Relaxed structures: Hg0.625Zn0.375S0.8125Te0.1875/Zn0.0625Cd0.5Mg0.4375S on Zn0.0625Cd0.9375S(001)

Each layer is strained to the substrate's lattice, and an alloy is one quasirandom cell.

Bulk Zn0.0625Cd0.5Mg0.4375S, strained in its (001) plane (8 Cd, 7 Mg, 16 S and 1 Zn atoms), relaxed in r2SCAN+rVV10:
32
Lattice="8.2477 0 0 0 8.2477 0 0 0 11.173" pbc="T T T"
Mg 8.241 4.128 0.648
Mg 4.128 4.129 0.693
Cd 4.137 8.22 0.671
Zn 8.223 8.221 0.656
S 2.048 4.128 1.961
S 6.198 4.2 2.004
S 1.932 8.246 1.969
S 6.309 8.192 2.031
Cd 2.019 2.066 3.438
Cd 6.219 2.083 3.41
Mg 6.24 6.185 3.437
Cd 2.027 6.186 3.455
S 4.194 6.196 4.792
S 4.126 2.077 4.856
S 8.188 6.111 4.902
S 8.237 2.119 4.954
Mg 8.245 4.127 6.339
Cd 4.159 4.157 6.329
Cd 4.142 8.241 6.297
Cd 8.218 8.225 6.313
S 2.012 4.191 7.714
S 2.063 8.19 7.745
S 6.263 4.125 7.785
S 6.173 8.246 7.819
Cd 2.019 2.068 9.132
Mg 6.188 2.061 9.131
Mg 2.058 6.188 9.136
Mg 6.216 6.185 9.139
S 4.133 6.11 10.426
S 4.168 2.12 10.489
S 0.011 6.243 10.517
S 8.171 1.99 10.582

A superlattice of the two layers (12 Cd, 15 Hg, 10 Mg, 43 S, 5 Te and 11 Zn atoms), relaxed in r2SCAN:
96
Lattice="8.2477 0 0 0 8.2477 0 0 0 34.2127" pbc="T T T"
Hg 4.124 0.015 0.511
Zn 4.101 4.17 0.739
Hg 0.218 8.213 0.783
Hg 0.007 4.252 0.928
S 2.251 4.242 2.193
S 5.984 4.251 2.172
S 2.222 8.133 2.319
Te 6.181 8.158 2.321
Hg 2.098 2.085 3.646
Zn 2.307 6.155 3.573
Zn 5.935 5.987 3.731
Hg 6.145 2.25 3.757
Te 0.028 5.998 4.932
S 4.088 6.146 5.144
S 0.028 2.173 5.158
S 4.094 2.062 5.256
Zn 4.115 0.004 6.427
Zn 4.106 4.092 6.417
Hg 8.197 8.238 6.518
Zn 0.021 3.991 6.578
S 2.11 4.035 7.668
S 6.143 4.028 7.666
S 2.227 0.036 7.8
S 5.977 0.03 7.837
Hg 2.147 6.097 9.112
Hg 5.949 6.073 9.162
Hg 2.092 2.088 9.348
Hg 6.15 2.087 9.414
Te 8.211 6.299 10.743
S 0.026 2.154 10.84
S 4.045 5.962 10.896
S 4.091 2.264 10.96
Hg 4.131 8.213 12.03
Zn 4.098 4.14 12.41
Hg 0.248 0.212 12.503
Hg 0.007 4.191 12.497
S 2.215 4.186 13.84
S 6.017 4.186 13.815
S 2.269 8.18 13.949
Te 6.149 8.198 13.911
Zn 2.211 6.16 15.15
Zn 6.033 5.988 15.291
Hg 2.091 2.072 15.361
Hg 6.137 2.211 15.472
S 4.095 6.08 16.606
Te 0.033 6.152 16.635
S 0.022 2.019 16.914
S 4.087 2.144 16.96
Cd 4.141 8.143 18.109
Zn 8.233 0.048 18.168
Mg 4.112 4.205 18.198
Mg 0.021 3.995 18.319
S 6.168 4.197 19.545
S 1.959 8.231 19.481
S 6.294 8.186 19.523
S 2.095 4.135 19.558
Cd 6.18 2.058 20.939
Cd 2.077 2.032 20.975
Cd 2.021 6.209 21.013
Mg 6.222 6.193 20.955
S 4.199 6.2 22.337
S 4.138 2.067 22.44
S 8.244 2.13 22.443
S 8.166 6.129 22.423
Cd 8.234 0.003 23.821
Mg 8.24 4.137 23.833
Cd 4.152 4.168 23.883
Cd 4.147 8.222 23.865
S 1.988 4.208 25.242
S 6.202 0.002 25.339
S 6.283 4.135 25.304
S 2.054 8.195 25.286
Mg 6.224 2.066 26.624
Mg 6.227 6.195 26.644
Cd 2.015 2.083 26.664
Mg 2.028 6.197 26.676
S 4.14 6.136 27.912
S 4.199 2.134 27.963
S 8.165 1.991 28.111
S 8.238 6.262 28.053
Cd 4.162 0 29.33
Mg 4.18 4.147 29.322
Mg 8.205 4.141 29.321
Zn 8.219 8.231 29.381
S 2.067 4.117 30.52
S 1.965 0.021 30.647
S 6.196 4.196 30.695
S 6.286 8.207 30.76
Cd 2.047 6.133 32.03
Cd 2.014 2.126 32.073
Mg 6.186 6.169 32.129
Cd 6.226 2.098 32.159
S 4.139 6.029 33.481
S 8.223 6.177 33.457
S 0.035 2.135 33.635
S 4.086 2.262 33.558
